Relaxed structures: V4AlSe8

In V4AlSe8, one V atom in 8 was replaced by Ti, Mo or Sn. All runs used one cell of 26 atoms, in which the atoms and the lattice relaxed.

Ti substituting for V in V4AlSe8 (F-43m), 1 in 8, spin-polarized, relaxed in r2SCAN (doubtful: the reference from which the result counts may be unsound):
26
Lattice="-0.0162 5.1503 -5.1503 0 5.1367 5.1367 10.2822 -0.0162 0.0162" pbc="T T T"
V 4.024 4.001 -4.001
V 6.285 6.234 -3.989
Se 6.455 3.8 -3.8
Se 1.351 3.747 -3.747
Se 8.916 6.537 -3.734
Se 1.318 1.424 -1.424
Se 3.699 3.801 -1.38
Se 1.317 6.488 -1.352
Se 6.548 6.496 -1.359
Se 8.916 8.871 -1.4
Se 6.446 1.309 -1.309
Se 8.927 3.8 -1.325
Ti 4.014 1.117 -1.117
V 1.041 4.091 -1.078
V 9.203 6.199 -1.062
V 6.285 9.126 -1.098
Al 0.007 0.004 -0.004
Al 5.135 5.123 0.014
V 1.041 6.215 1.046
V 9.211 4.062 1.075
Se 3.827 1.318 1.311
Se 1.33 3.819 1.318
Se 3.699 6.517 1.336
Se 8.927 6.462 1.336
Se 6.562 3.741 1.396
Se 3.827 3.825 3.819

Ti substituting for V in V4AlSe8 (F-43m), 1 in 8, spin-polarized, relaxed in PBEsol:
26
Lattice="-0.0115 5.0575 -5.0575 0 5.048 5.048 10.1055 -0.0115 0.0115" pbc="T T T"
V 3.967 3.954 -3.954
V 6.151 6.117 -3.947
Se 1.355 3.666 -3.666
Se 6.368 3.713 -3.713
Se 3.738 6.368 -3.708
Se 8.737 6.442 -3.652
Se 1.314 1.411 -1.411
Se 3.626 3.718 -1.378
Se 6.458 6.412 -1.364
Se 8.737 8.7 -1.394
Se 6.404 1.303 -1.303
Se 8.749 3.716 -1.329
Se 1.317 6.397 -1.349
Se 3.738 8.756 -1.32
Ti 3.965 1.086 -1.086
V 1.023 4.018 -1.057
V 6.151 8.995 -1.069
V 9.05 6.091 -1.043
Al 10.104 -0.008 0.008
Al 5.05 5.043 0.005
V 9.057 3.999 1.049
V 1.023 6.105 1.03
Se 1.333 3.728 1.32
Se 3.626 6.426 1.33
Se 8.749 6.377 1.332
Se 6.459 3.662 1.386

Mo substituting for V in V4AlSe8 (F-43m), 1 in 8, spin-polarized, relaxed in r2SCAN (doubtful: the cells may be in different spin or electronic states, so their differences needn't come from the stated change):
26
Lattice="0.0293 5.1712 -5.1712 0 5.1325 5.1325 10.25 0.0299 -0.0299" pbc="T T T"
V 4.056 4.046 -4.046
Se 6.498 3.899 -3.899
Se 1.397 3.773 -3.773
Se 3.779 6.506 -3.827
Se 6.503 6.608 -1.475
Se 1.414 1.387 -1.387
Se 6.551 1.36 -1.36
Se 3.79 3.761 -1.409
Se 3.779 8.959 -1.373
Se 8.944 3.914 -1.318
Se 1.354 6.469 -1.337
V 9.187 6.378 -1.246
V 1.11 4.035 -1.131
Mo 4.118 1.047 -1.047
Al 5.183 5.191 -0.058
Al 10.247 0.034 -0.034
V 6.145 1.114 1.011
V 9.183 3.984 1.148
V 1.11 6.264 1.098
Se 8.944 6.451 1.218
Se 8.827 1.392 1.33
Se 1.348 3.828 1.305
Se 6.487 3.766 1.366
Se 3.79 6.542 1.372
Se 8.827 3.803 3.74
V 6.145 4.122 4.018

Mo substituting for V in V4AlSe8 (F-43m), 1 in 8, spin-polarized, relaxed in PBEsol:
26
Lattice="0.0481 5.0019 -5.0019 0 5.0483 5.0483 10.0434 0.0481 -0.0481" pbc="T T T"
V 3.962 4.008 -4.008
Se 6.346 3.76 -3.76
Se 1.393 3.624 -3.624
Se 3.741 6.339 -3.57
Se 1.411 1.359 -1.359
Se 6.474 1.363 -1.363
Se 3.68 3.634 -1.376
Se 8.74 3.741 -1.365
Se 6.435 6.453 -1.404
Se 1.361 6.347 -1.299
Se 3.741 8.618 -1.291
V 9.032 6.111 -1.063
Mo 4.077 0.972 -0.972
V 1.073 3.97 -1.016
Al 10.019 0.054 -0.054
Al 5.028 5.088 -0.039
V 6.022 1.14 0.971
V 9.021 4.031 1.018
V 1.073 6.065 1.078
Se 8.651 1.434 1.34
Se 6.409 3.711 1.338
Se 8.74 6.414 1.307
Se 1.357 3.686 1.362
Se 3.68 6.424 1.414
Se 8.651 3.708 3.614
V 6.022 4.078 3.908

Sn substituting for V in V4AlSe8 (F-43m), 1 in 8, spin-polarized, relaxed in r2SCAN (doubtful: the cells may be in different spin or electronic states, so their differences needn't come from the stated change):
26
Lattice="-0.0666 5.2511 -5.2511 0 5.2141 5.2141 10.4053 -0.0668 0.0668" pbc="T T T"
Al 10.332 5.167 -5.167
V 4.097 4.048 -4.048
V 6.368 6.259 -3.984
Se 1.37 3.863 -3.863
Se 3.881 6.516 -3.878
Se 6.525 3.81 -3.81
Se 8.99 6.598 -3.76
Se 1.205 1.462 -1.462
Se 3.712 3.969 -1.427
Se 8.99 8.974 -1.384
Sn 3.954 1.251 -1.251
Se 8.99 3.859 -1.274
Se 1.248 6.55 -1.336
Se 6.59 6.552 -1.338
Se 3.881 9.092 -1.302
Se 6.581 1.217 -1.217
V 0.995 4.091 -1.242
V 9.235 6.303 -1.088
V 6.368 9.198 -1.045
Al 5.225 5.151 0.063
V 0.995 6.456 1.123
Se 1.279 3.989 1.226
V 9.255 4.038 1.176
Se 3.712 6.641 1.245
Se 8.99 6.488 1.355
Se 6.603 3.731 1.483

Sn substituting for V in V4AlSe8 (F-43m), 1 in 8, spin-polarized, relaxed in PBEsol (doubtful: the cells may be in different spin or electronic states, so their differences needn't come from the stated change):
26
Lattice="-0.1087 5.166 -5.166 0 5.0194 5.0194 10.1899 -0.1088 0.1088" pbc="T T T"
Al -0.081 5.163 -5.163
V 3.978 3.975 -3.975
V 6.187 6.074 -3.915
Se 1.307 3.76 -3.76
Se 6.356 3.664 -3.664
Se 3.776 6.378 -3.745
Se 8.753 6.44 -3.647
Se 1.057 1.536 -1.536
Se 1.225 6.508 -1.489
Se 3.526 3.955 -1.443
Se 8.753 8.666 -1.421
Se 3.776 8.764 -1.358
Sn 3.767 1.251 -1.251
Se 8.762 3.696 -1.269
Se 6.508 6.36 -1.341
Se 6.477 1.154 -1.154
V 0.93 4.156 -1.094
V 6.187 8.934 -1.055
V 9.107 6.042 -1.022
Al 5.122 4.979 0.041
V 0.93 6.113 0.863
V 9.101 3.909 1.111
Se 3.526 6.463 1.065
Se 1.29 3.775 1.244
Se 8.762 6.289 1.323
Se 6.5 3.558 1.461
